Relaxed structures from a DFT study of the reaction NH3(g) + CH3* → NH2* + CH4(g) (exchange with a surface group; the molecule's H atom bonds to the surface group's C atom, and the rest of the molecule stays on the surface) at a surface Ga atom on otherwise clean GaN(10-10), strained by −3.0% in its plane

They can include metastable forms and reference structures, such as a clean host or a free molecule. Learned potentials proposed many of the starting structures, and made any amorphous part.

A slab (CGa48H23N49), relaxed in r2SCAN+rVV10 with the first 48 atoms held:
121
Lattice="12.3264 0 0 0 10.0378 0 0 0 25" pbc="T T F"
H 0 4.526 6
H 3.082 4.526 6
H 6.163 4.526 6
H 9.245 4.526 6
H 0 9.545 6
H 3.082 9.545 6
H 6.163 9.545 6
H 9.245 9.545 6
H 0 2.208 6.532
H 3.082 2.208 6.532
H 6.163 2.208 6.532
H 9.245 2.208 6.532
H 0 7.226 6.532
H 3.082 7.226 6.532
H 6.163 7.226 6.532
H 9.245 7.226 6.532
Ga 0 0 7.491
Ga 3.082 0 7.491
Ga 6.163 0 7.491
Ga 9.245 0 7.491
N 0 1.891 7.491
N 3.082 1.891 7.491
N 6.163 1.891 7.491
N 9.245 1.891 7.491
Ga 0 5.019 7.491
Ga 3.082 5.019 7.491
Ga 6.163 5.019 7.491
Ga 9.245 5.019 7.491
N 0 6.91 7.491
N 3.082 6.91 7.491
N 6.163 6.91 7.491
N 9.245 6.91 7.491
Ga 1.541 2.509 8.427
Ga 4.622 2.509 8.427
Ga 7.704 2.509 8.427
Ga 10.786 2.509 8.427
N 1.541 4.4 8.427
N 4.622 4.4 8.427
N 7.704 4.4 8.427
N 10.786 4.4 8.427
Ga 1.541 7.528 8.427
Ga 4.622 7.528 8.427
Ga 7.704 7.528 8.427
Ga 10.786 7.528 8.427
N 1.541 9.419 8.427
N 4.622 9.419 8.427
N 7.704 9.419 8.427
N 10.786 9.419 8.427
N 1.552 1.882 10.247
N 4.634 1.878 10.242
N 7.691 1.883 10.249
N 10.776 1.881 10.248
N 1.539 6.89 10.242
N 4.621 6.894 10.24
N 7.705 6.887 10.239
N 10.788 6.89 10.241
Ga 1.537 4.962 10.277
Ga 4.625 4.967 10.267
Ga 7.706 4.957 10.277
Ga 10.783 4.961 10.286
Ga 1.539 9.995 10.28
Ga 4.624 9.996 10.278
Ga 7.704 10.001 10.274
Ga 10.785 9.994 10.28
Ga 0.003 2.49 11.181
Ga 3.109 2.473 11.217
Ga 9.223 2.489 11.213
N 3.09 4.389 11.247
N 6.155 4.387 11.245
Ga 3.078 7.52 11.173
Ga 6.167 7.515 11.171
Ga 9.246 7.504 11.18
Ga 12.325 7.51 11.185
Ga 6.155 2.472 11.257
N 0.003 4.399 11.27
N 9.242 4.399 11.267
N 3.081 9.421 11.259
N 6.169 9.418 11.258
N 9.241 9.411 11.257
N 12.325 9.416 11.264
N 3.076 6.866 13.05
N 6.161 6.856 13.04
N 0.007 1.862 13.058
N 3.117 1.888 13.07
N 6.152 1.9 13.103
N 9.219 1.87 13.072
Ga 6.217 4.935 13.104
Ga 3.049 4.955 13.104
N 0 6.879 13.066
N 9.251 6.872 13.054
Ga 9.224 4.953 13.19
Ga 12.323 4.968 13.194
Ga 3.08 10.02 13.175
Ga 6.167 10.028 13.155
Ga 9.245 9.999 13.153
Ga 12.325 9.993 13.183
Ga 4.625 7.669 13.724
Ga 1.56 2.629 13.777
Ga 10.778 2.632 13.763
Ga 7.699 7.625 13.773
Ga 1.545 7.663 13.782
Ga 10.782 7.661 13.786
Ga 7.692 2.586 14.018
N 4.624 4.378 14.004
N 1.554 4.414 14.093
N 7.689 4.431 14.111
N 10.781 4.407 14.095
N 1.545 9.438 14.09
N 4.631 9.426 14.056
N 7.702 9.405 14.086
N 10.775 9.441 14.095
Ga 4.625 2.431 14.179
H 4.626 4.752 14.952
H 7.761 0.574 15.435
N 7.763 1.572 15.773
C 4.502 1.965 16.087
H 4.875 0.958 16.276
H 8.592 1.751 16.328
H 6.946 1.732 16.354
H 3.45 1.967 16.389
H 5.011 2.694 16.726

A slab (CGa48H23N49), relaxed in r2SCAN+rVV10 with the first 48 atoms held:
121
Lattice="12.3264 0 0 0 10.0378 0 0 0 25" pbc="T T F"
H 0 4.526 6
H 3.082 4.526 6
H 6.163 4.526 6
H 9.245 4.526 6
H 0 9.545 6
H 3.082 9.545 6
H 6.163 9.545 6
H 9.245 9.545 6
H 0 2.208 6.532
H 3.082 2.208 6.532
H 6.163 2.208 6.532
H 9.245 2.208 6.532
H 0 7.226 6.532
H 3.082 7.226 6.532
H 6.163 7.226 6.532
H 9.245 7.226 6.532
Ga 0 0 7.491
Ga 3.082 0 7.491
Ga 6.163 0 7.491
Ga 9.245 0 7.491
N 0 1.891 7.491
N 3.082 1.891 7.491
N 6.163 1.891 7.491
N 9.245 1.891 7.491
Ga 0 5.019 7.491
Ga 3.082 5.019 7.491
Ga 6.163 5.019 7.491
Ga 9.245 5.019 7.491
N 0 6.91 7.491
N 3.082 6.91 7.491
N 6.163 6.91 7.491
N 9.245 6.91 7.491
Ga 1.541 2.509 8.427
Ga 4.622 2.509 8.427
Ga 7.704 2.509 8.427
Ga 10.786 2.509 8.427
N 1.541 4.4 8.427
N 4.622 4.4 8.427
N 7.704 4.4 8.427
N 10.786 4.4 8.427
Ga 1.541 7.528 8.427
Ga 4.622 7.528 8.427
Ga 7.704 7.528 8.427
Ga 10.786 7.528 8.427
N 1.541 9.419 8.427
N 4.622 9.419 8.427
N 7.704 9.419 8.427
N 10.786 9.419 8.427
N 1.55 1.881 10.247
N 4.622 1.872 10.235
N 7.695 1.881 10.247
N 10.786 1.878 10.246
N 1.547 6.892 10.245
N 4.622 6.893 10.241
N 7.698 6.892 10.245
N 10.786 6.891 10.242
Ga 1.539 4.967 10.277
Ga 4.622 4.972 10.266
Ga 7.706 4.967 10.277
Ga 10.786 4.965 10.288
Ga 1.541 9.993 10.279
Ga 4.622 9.987 10.277
Ga 7.704 9.993 10.278
Ga 10.786 9.988 10.283
Ga 0.007 2.49 11.187
Ga 3.104 2.472 11.22
Ga 6.141 2.472 11.219
Ga 9.238 2.49 11.187
N 3.089 4.387 11.246
N 6.155 4.387 11.246
Ga 0.002 7.511 11.18
Ga 3.091 7.516 11.197
Ga 6.154 7.516 11.197
Ga 9.243 7.511 11.18
N 0.004 4.398 11.273
N 9.241 4.398 11.273
N 0 9.418 11.264
N 3.078 9.419 11.251
N 6.166 9.419 11.251
N 9.244 9.418 11.264
N 0.003 1.866 13.068
N 3.114 1.883 13.069
N 6.132 1.882 13.068
N 9.241 1.866 13.068
Ga 3.046 4.96 13.1
Ga 6.198 4.96 13.1
N 3.091 6.867 13.059
N 6.154 6.867 13.058
N 9.247 6.877 13.058
N 12.324 6.877 13.058
Ga 0.004 4.969 13.197
Ga 9.241 4.969 13.196
Ga 0.005 9.994 13.183
Ga 3.098 10.005 13.163
Ga 6.146 10.004 13.163
Ga 9.24 9.994 13.183
Ga 1.566 2.626 13.783
Ga 7.679 2.626 13.783
Ga 10.786 2.638 13.793
Ga 1.549 7.663 13.757
Ga 7.696 7.663 13.757
Ga 10.786 7.663 13.783
Ga 4.622 7.612 13.912
N 4.622 4.354 13.994
N 1.56 4.414 14.107
N 7.685 4.414 14.106
N 10.786 4.416 14.106
N 1.552 9.435 14.085
N 4.622 9.427 14.053
N 7.693 9.435 14.085
N 10.785 9.439 14.092
Ga 4.623 2.404 14.181
H 4.622 4.699 14.949
N 4.626 7.06 15.936
C 4.632 1.91 16.079
H 3.738 1.33 16.318
H 5.492 1.271 16.289
H 3.802 6.562 16.263
H 5.448 6.554 16.258
H 4.632 7.986 16.36
H 4.671 2.782 16.737

A slab (Ga48H19N49), relaxed in r2SCAN+rVV10 with the first 48 atoms held:
116
Lattice="12.3264 0 0 0 10.0378 0 0 0 25" pbc="T T F"
H 0 4.526 6
H 3.082 4.526 6
H 6.163 4.526 6
H 9.245 4.526 6
H 0 9.545 6
H 3.082 9.545 6
H 6.163 9.545 6
H 9.245 9.545 6
H 0 2.208 6.532
H 3.082 2.208 6.532
H 6.163 2.208 6.532
H 9.245 2.208 6.532
H 0 7.226 6.532
H 3.082 7.226 6.532
H 6.163 7.226 6.532
H 9.245 7.226 6.532
Ga 0 0 7.491
Ga 3.082 0 7.491
Ga 6.163 0 7.491
Ga 9.245 0 7.491
N 0 1.891 7.491
N 3.082 1.891 7.491
N 6.163 1.891 7.491
N 9.245 1.891 7.491
Ga 0 5.019 7.491
Ga 3.082 5.019 7.491
Ga 6.163 5.019 7.491
Ga 9.245 5.019 7.491
N 0 6.91 7.491
N 3.082 6.91 7.491
N 6.163 6.91 7.491
N 9.245 6.91 7.491
Ga 1.541 2.509 8.427
Ga 4.622 2.509 8.427
Ga 7.704 2.509 8.427
Ga 10.786 2.509 8.427
N 1.541 4.4 8.427
N 4.622 4.4 8.427
N 7.704 4.4 8.427
N 10.786 4.4 8.427
Ga 1.541 7.528 8.427
Ga 4.622 7.528 8.427
Ga 7.704 7.528 8.427
Ga 10.786 7.528 8.427
N 1.541 9.419 8.427
N 4.622 9.419 8.427
N 7.704 9.419 8.427
N 10.786 9.419 8.427
N 4.609 1.874 10.222
N 7.72 1.874 10.223
N 1.542 6.89 10.247
N 4.61 6.894 10.239
N 7.715 6.888 10.239
N 10.784 6.889 10.245
N 1.554 1.887 10.267
N 10.769 1.885 10.268
Ga 1.538 4.959 10.284
Ga 4.615 4.973 10.263
Ga 7.72 4.963 10.274
Ga 10.78 4.957 10.292
Ga 1.537 9.997 10.283
Ga 4.621 9.992 10.271
Ga 7.714 9.992 10.273
Ga 10.781 9.995 10.288
Ga 6.167 2.491 11.142
Ga 3.114 2.472 11.239
Ga 12.322 2.49 11.202
N 6.154 4.404 11.225
Ga 3.078 7.523 11.184
Ga 6.166 7.496 11.163
Ga 9.248 7.514 11.195
Ga 12.323 7.51 11.188
N 6.165 9.391 11.219
Ga 9.211 2.478 11.257
N 0.004 4.398 11.274
N 3.093 4.387 11.267
N 9.241 4.388 11.276
N 0 9.418 11.267
N 3.081 9.429 11.269
N 9.243 9.423 11.278
N 6.174 1.867 12.895
N 6.151 6.861 13.043
N 12.324 1.868 13.088
Ga 6.225 4.946 13.088
Ga 3.054 4.959 13.126
N 0.002 6.876 13.065
N 3.093 6.872 13.071
N 9.241 6.861 13.063
Ga 6.186 10.014 13.088
N 3.143 1.891 13.152
N 9.171 1.878 13.165
Ga 9.215 4.938 13.205
Ga 12.319 4.965 13.196
Ga 3.08 10.014 13.186
Ga 9.232 10.006 13.212
Ga 12.32 9.992 13.19
Ga 4.636 7.701 13.743
Ga 1.555 2.633 13.814
Ga 10.754 2.628 13.821
Ga 7.697 7.641 13.779
Ga 10.776 7.648 13.79
Ga 1.541 7.658 13.788
Ga 4.775 2.426 14.045
N 4.633 4.349 14.024
Ga 7.555 2.558 14.05
N 1.555 4.422 14.103
N 7.675 4.41 14.103
N 10.782 4.413 14.102
N 1.545 9.434 14.091
N 7.675 9.419 14.079
N 10.782 9.425 14.097
N 4.65 9.469 14.061
H 4.671 4.723 14.97
N 6.114 2.077 15.505
H 6.126 1.092 15.767
H 6.109 2.629 16.356
